Relaxed structures: Fm-3m YN(100) on Pm-3m BaSnO3(110)

6 cells of YN(100) on 3 of BaSnO3(110), with [011] along [1-11]; the film is strained by +3.3% and −2.6% in the plane and +0.0% along its normal. The learned potential PET-MAD placed the film on the substrate, for up to three pairs of terminations. DFT then relaxed up to 6 Å on each side of the interface, with the rest of the substrate held and the rest of the film rigid, and the same atoms of each slab alone.

The interface (21 Ba, 60 N, 63 O, 21 Sn and 60 Y atoms), relaxed in r2SCAN+rVV10:
225
Lattice="4.1233 5.8312 0 -8.2465 5.8312 0 0 0 57.6" pbc="T T F"
O -6.184 4.471 6.891
O -2.061 4.47 6.891
O 2.063 4.471 6.891
Ba -4.122 5.684 7.899
Ba 0.001 5.684 7.899
Ba -4.122 11.515 7.899
O 0.001 2.621 8.043
O -4.122 8.452 8.043
O 0.001 8.452 8.043
Sn -2.06 2.974 8.14
Sn 2.063 2.974 8.14
Sn -2.06 8.805 8.14
O -6.185 7.136 9.338
O -2.061 7.136 9.338
O 2.062 7.136 9.338
O -2.065 4.23 9.711
O 2.058 4.23 9.711
O -2.065 10.061 9.711
O -0.001 0.017 10.97
Ba -0.002 2.889 11.021
Sn -6.185 5.826 10.974
O -4.124 5.848 10.97
Sn -2.062 5.826 10.974
O -0.001 5.848 10.97
Sn 2.061 5.826 10.974
Ba -4.126 8.72 11.021
Ba -0.003 8.72 11.021
O -2.062 1.458 12.443
O -6.185 4.373 12.443
O -2.062 4.373 12.443
O 2.062 4.373 12.443
O -6.185 7.289 12.443
O -2.062 7.289 12.443
Ba 0 0 13.901
O -4.123 2.916 13.901
Sn -2.062 2.916 13.901
O 0 2.916 13.901
Sn 2.062 2.916 13.901
Ba -4.123 5.831 13.901
Ba 0 5.831 13.901
O -4.123 8.747 13.901
Sn -2.062 8.747 13.901
O -2.062 1.458 15.359
O -6.185 4.373 15.359
O -2.062 4.373 15.359
O 2.062 4.373 15.359
O -6.185 7.289 15.359
O -2.062 7.289 15.359
O 0 0 16.816
Ba -4.123 2.916 16.816
Ba 0 2.916 16.816
Sn -6.185 5.831 16.816
O -4.123 5.831 16.816
Sn -2.062 5.831 16.816
O 0 5.831 16.816
Sn 2.062 5.831 16.816
Ba -4.123 8.747 16.816
O -2.062 1.458 18.274
O -6.185 4.373 18.274
O -2.062 4.373 18.274
O 2.062 4.373 18.274
O -6.185 7.289 18.274
O -2.062 7.289 18.274
Ba 0 0 19.732
O -4.123 2.916 19.732
Sn -2.062 2.916 19.732
O 0 2.916 19.732
Sn 2.062 2.916 19.732
Ba -4.123 5.831 19.732
Ba 0 5.831 19.732
O -4.123 8.747 19.732
Sn -2.062 8.747 19.732
O -2.062 1.458 21.19
O -6.185 4.373 21.19
O -2.062 4.373 21.19
O 2.062 4.373 21.19
O -6.185 7.289 21.19
O -2.062 7.289 21.19
Ba -4.06 2.909 22.644
Sn -2.059 5.818 22.65
Sn -6.187 5.853 22.637
O -4.137 5.889 22.637
Ba -4.145 8.729 22.601
O -0.013 0.03 22.682
Ba -0.05 2.933 22.688
Sn 2.062 5.841 22.675
O 0.027 5.89 22.653
O 2.015 4.259 23.942
O -2.098 4.294 23.96
O -1.984 10.115 23.973
O -2.033 7.231 24.186
O -6.221 7.305 24.175
O -2.044 1.478 24.389
Ba -4.155 5.693 25.444
Ba -8.095 5.99 25.54
Sn -2.111 8.755 25.494
Sn 2.189 3.132 25.619
Ba -0.075 5.639 25.554
O -4.132 8.404 25.559
Sn -2.171 2.736 26.087
O 0.228 2.811 26.13
O -0.186 8.314 26.096
O -2.194 4.651 26.558
O 2.26 4.892 26.568
O -2.286 10.282 26.69
N -2.053 2.208 28.143
Y 0.373 2.825 28.592
Y 2.321 5.695 28.635
Y -0.357 7.832 28.649
Y -2.373 4.961 28.725
N -2.698 7.295 28.727
Y -3.11 9.695 28.679
N 0.005 5.379 28.791
N -7.561 6.301 28.789
Y -5.18 6.724 28.843
N -5.538 9.037 28.822
N -4.659 4.387 28.924
N 0.285 2.863 31.105
Y -0.001 5.313 31.103
N 2.404 5.812 31.126
Y -7.604 6.274 31.119
N -5.137 6.784 31.143
N -0.308 7.763 31.115
Y -5.512 9.195 31.136
N -3.108 9.671 31.147
Y -2.056 2.408 31.222
Y -4.796 4.332 31.153
N -2.361 4.801 31.175
Y -2.729 7.295 31.151
N -2.059 2.4 33.576
Y 0.346 2.886 33.576
N -4.808 4.343 33.576
Y -2.403 4.829 33.576
N 0.002 5.315 33.576
Y 2.408 5.801 33.576
N -7.557 6.287 33.576
Y -5.152 6.773 33.576
N -2.746 7.259 33.576
Y -0.341 7.745 33.576
N -5.495 9.203 33.576
Y -3.09 9.689 33.576
Y -2.059 2.4 36.018
N 0.346 2.886 36.018
Y -4.808 4.343 36.018
N -2.403 4.829 36.018
Y 0.002 5.315 36.018
N 2.408 5.801 36.018
Y -7.557 6.287 36.018
N -5.152 6.773 36.018
Y -2.746 7.259 36.018
N -0.341 7.745 36.018
Y -5.495 9.203 36.018
N -3.09 9.689 36.018
N -2.059 2.4 38.461
Y 0.346 2.886 38.461
N -4.808 4.343 38.461
Y -2.403 4.829 38.461
N 0.002 5.315 38.461
Y 2.408 5.801 38.461
N -7.557 6.287 38.461
Y -5.152 6.773 38.461
N -2.746 7.259 38.461
Y -0.341 7.745 38.461
N -5.495 9.203 38.461
Y -3.09 9.689 38.461
Y -2.059 2.4 40.903
N 0.346 2.886 40.903
Y -4.808 4.343 40.903
N -2.403 4.829 40.903
Y 0.002 5.315 40.903
N 2.408 5.801 40.903
Y -7.557 6.287 40.903
N -5.152 6.773 40.903
Y -2.746 7.259 40.903
N -0.341 7.745 40.903
Y -5.495 9.203 40.903
N -3.09 9.689 40.903
N -2.059 2.4 43.345
Y 0.346 2.886 43.345
N -4.808 4.343 43.345
Y -2.403 4.829 43.345
N 0.002 5.315 43.345
Y 2.408 5.801 43.345
N -7.557 6.287 43.345
Y -5.152 6.773 43.345
N -2.746 7.259 43.345
Y -0.341 7.745 43.345
N -5.495 9.203 43.345
Y -3.09 9.689 43.345
Y -2.059 2.4 45.787
N 0.346 2.886 45.787
Y -4.808 4.343 45.787
N -2.403 4.829 45.787
Y 0.002 5.315 45.787
N 2.408 5.801 45.787
Y -7.557 6.287 45.787
N -5.152 6.773 45.787
Y -2.746 7.259 45.787
N -0.341 7.745 45.787
Y -5.495 9.203 45.787
N -3.09 9.689 45.787
N -2.063 2.4 48.25
Y 0.349 2.885 48.233
N -4.811 4.344 48.25
Y -2.4 4.829 48.233
N -0.001 5.316 48.25
Y 2.411 5.801 48.233
N -7.56 6.288 48.25
Y -5.149 6.773 48.233
N -2.75 7.26 48.25
Y -0.338 7.745 48.233
N -5.499 9.203 48.25
Y -3.087 9.688 48.233
Y -2.059 2.397 50.605
N 0.344 2.884 50.569
Y -4.808 4.341 50.605
N -2.405 4.828 50.569
Y 0.002 5.313 50.605
N 2.406 5.8 50.569
Y -7.557 6.285 50.605
N -5.154 6.771 50.569
Y -2.746 7.256 50.605
N -0.343 7.743 50.569
Y -5.495 9.2 50.605
N -3.092 9.687 50.569

The strained slab of Fm-3m YN(100) alone (60 N and 60 Y atoms), relaxed in r2SCAN+rVV10:
120
Lattice="4.1233 5.8312 0 -8.2465 5.8312 0 0 0 35.84" pbc="T T F"
N -2.062 2.471 7.045
Y 0.343 2.955 7.002
N -4.811 4.414 7.045
Y -2.405 4.899 7.002
N -0.001 5.386 7.045
Y 2.405 5.871 7.002
N -7.56 6.358 7.045
Y -5.155 6.842 7.002
N -2.75 7.33 7.045
Y -0.344 7.815 7.002
N -5.498 9.274 7.045
Y -3.093 9.757 7.002
Y -2.062 2.469 9.377
N 0.343 2.956 9.358
Y -4.811 4.412 9.377
N -2.406 4.9 9.358
Y 0 5.385 9.377
N 2.405 5.872 9.358
Y -7.559 6.356 9.377
N -5.155 6.844 9.358
Y -2.749 7.328 9.377
N -0.344 7.816 9.358
Y -5.498 9.272 9.377
N -3.093 9.759 9.358
N -2.062 2.47 11.816
Y 0.343 2.956 11.816
N -4.811 4.414 11.816
Y -2.405 4.9 11.816
N 0 5.385 11.816
Y 2.405 5.871 11.816
N -7.559 6.357 11.816
Y -5.154 6.843 11.816
N -2.749 7.329 11.816
Y -0.344 7.815 11.816
N -5.498 9.273 11.816
Y -3.093 9.759 11.816
Y -2.062 2.47 14.258
N 0.343 2.956 14.258
Y -4.811 4.414 14.258
N -2.405 4.9 14.258
Y 0 5.385 14.258
N 2.405 5.871 14.258
Y -7.559 6.357 14.258
N -5.154 6.843 14.258
Y -2.749 7.329 14.258
N -0.344 7.815 14.258
Y -5.498 9.273 14.258
N -3.093 9.759 14.258
N -2.062 2.47 16.701
Y 0.343 2.956 16.701
N -4.811 4.414 16.701
Y -2.405 4.9 16.701
N 0 5.385 16.701
Y 2.405 5.871 16.701
N -7.559 6.357 16.701
Y -5.154 6.843 16.701
N -2.749 7.329 16.701
Y -0.344 7.815 16.701
N -5.498 9.273 16.701
Y -3.093 9.759 16.701
Y -2.062 2.47 19.143
N 0.343 2.956 19.143
Y -4.811 4.414 19.143
N -2.405 4.9 19.143
Y 0 5.385 19.143
N 2.405 5.871 19.143
Y -7.559 6.357 19.143
N -5.154 6.843 19.143
Y -2.749 7.329 19.143
N -0.344 7.815 19.143
Y -5.498 9.273 19.143
N -3.093 9.759 19.143
N -2.062 2.47 21.585
Y 0.343 2.956 21.585
N -4.811 4.414 21.585
Y -2.405 4.9 21.585
N 0 5.385 21.585
Y 2.405 5.871 21.585
N -7.559 6.357 21.585
Y -5.154 6.843 21.585
N -2.749 7.329 21.585
Y -0.344 7.815 21.585
N -5.498 9.273 21.585
Y -3.093 9.759 21.585
Y -2.062 2.47 24.027
N 0.343 2.956 24.027
Y -4.811 4.414 24.027
N -2.405 4.9 24.027
Y 0 5.385 24.027
N 2.405 5.871 24.027
Y -7.559 6.357 24.027
N -5.154 6.843 24.027
Y -2.749 7.329 24.027
N -0.344 7.815 24.027
Y -5.498 9.273 24.027
N -3.093 9.759 24.027
N -2.065 2.47 26.49
Y 0.346 2.956 26.473
N -4.814 4.414 26.49
Y -2.402 4.899 26.473
N -0.004 5.386 26.49
Y 2.408 5.871 26.473
N -7.563 6.358 26.49
Y -5.151 6.843 26.473
N -2.752 7.33 26.49
Y -0.341 7.815 26.473
N -5.501 9.274 26.49
Y -3.089 9.759 26.473
Y -2.062 2.467 28.845
N 0.341 2.954 28.809
Y -4.811 4.411 28.845
N -2.407 4.898 28.809
Y 0 5.383 28.845
N 2.403 5.87 28.809
Y -7.56 6.355 28.845
N -5.156 6.842 28.809
Y -2.749 7.327 28.845
N -0.346 7.814 28.809
Y -5.498 9.271 28.845
N -3.095 9.757 28.809
